Relaxed structures: In0.125Ga0.875As/Al0.5Ga0.5As0.75P0.25 on GaAs(001)

Each layer is strained to the substrate's lattice, and an alloy is one quasirandom cell.

A superlattice of the two layers (Al12As43Ga32In4P5), relaxed in r2SCAN:
96
Lattice="7.9917 0 0 0 7.9917 0 0 0 33.9518" pbc="T T T"
Ga 0.013 4.02 0.721
Ga 3.988 4.009 0.725
In 0.03 7.98 0.746
Ga 3.971 7.977 0.745
As 5.998 4.091 2.104
As 2 3.998 2.183
As 5.902 7.897 2.191
As 2.093 0.006 2.292
In 5.984 2.02 3.644
Ga 5.979 5.974 3.647
Ga 2.018 2.025 3.66
Ga 2.016 5.974 3.651
As 0.091 2 5.143
As 0.001 5.991 5.059
As 3.998 5.976 5.085
As 3.913 2.009 5.167
Ga 0.016 4.013 6.517
Ga 3.986 4.01 6.521
Ga 0.017 7.975 6.515
Ga 3.983 7.972 6.52
As 2.013 4.01 7.927
As 5.984 3.997 7.906
As 1.999 7.979 7.947
As 5.996 7.991 7.926
Ga 2.014 2.013 9.334
Ga 5.979 2.013 9.335
Ga 2.013 5.981 9.335
Ga 5.977 5.979 9.334
As 0.003 2.086 10.709
As 0.011 5.908 10.689
As 3.995 1.997 10.788
As 3.98 5.994 10.769
Ga 0.024 4.011 12.194
Ga 3.978 4.008 12.198
In 0.02 7.981 12.21
Ga 3.979 7.978 12.202
As 5.998 4.082 13.563
As 2.095 0.004 13.742
As 2.002 3.994 13.665
As 5.896 7.9 13.662
Ga 2.022 2.01 15.127
In 5.98 2.024 15.118
Ga 2.017 5.983 15.116
Ga 5.971 5.964 15.103
As 7.984 6.001 16.512
As 0.094 1.99 16.611
As 3.909 2.004 16.65
As 4 5.98 16.554
Al 0.021 4.018 17.947
Ga 3.972 4.016 17.996
Al 4.019 7.968 17.999
Al 7.969 7.969 17.985
As 6.003 3.996 19.338
P 5.996 7.988 19.329
As 1.984 4.014 19.405
As 1.996 7.97 19.385
Ga 5.991 1.953 20.706
Ga 5.996 6.035 20.703
Al 1.997 1.991 20.781
Ga 1.995 5.996 20.815
As 7.965 1.987 22.149
As 4.021 1.991 22.162
As 4.03 6 22.158
As 7.955 6.004 22.162
Al 7.938 0.002 23.565
Ga 4.056 4.004 23.569
Ga 7.932 3.995 23.55
Ga 4.051 7.983 23.576
As 1.988 4.004 24.925
P 6.004 4.003 24.932
As 1.988 7.983 24.917
P 6.003 7.984 24.929
Al 5.999 1.996 26.226
Al 1.991 1.988 26.307
Al 1.948 6.004 26.34
Ga 6.034 5.994 26.262
As 4.023 1.975 27.654
As 7.962 1.987 27.677
As 4.017 6.015 27.66
P 7.962 6.007 27.677
Ga 4.012 3.996 29.016
Al 7.972 4.039 29.016
Al 4.055 0 29.101
Al 7.93 7.95 29.068
As 1.99 0.003 30.427
As 2.007 3.991 30.393
As 5.98 4.002 30.436
P 5.999 7.986 30.473
Al 2.008 2.012 31.83
Ga 5.984 1.973 31.823
Ga 2.017 5.978 31.802
Ga 5.969 6.02 31.826
As 0.002 2.086 33.2
As 0.015 5.916 33.164
As 3.995 1.988 33.274
As 3.973 6.001 33.254
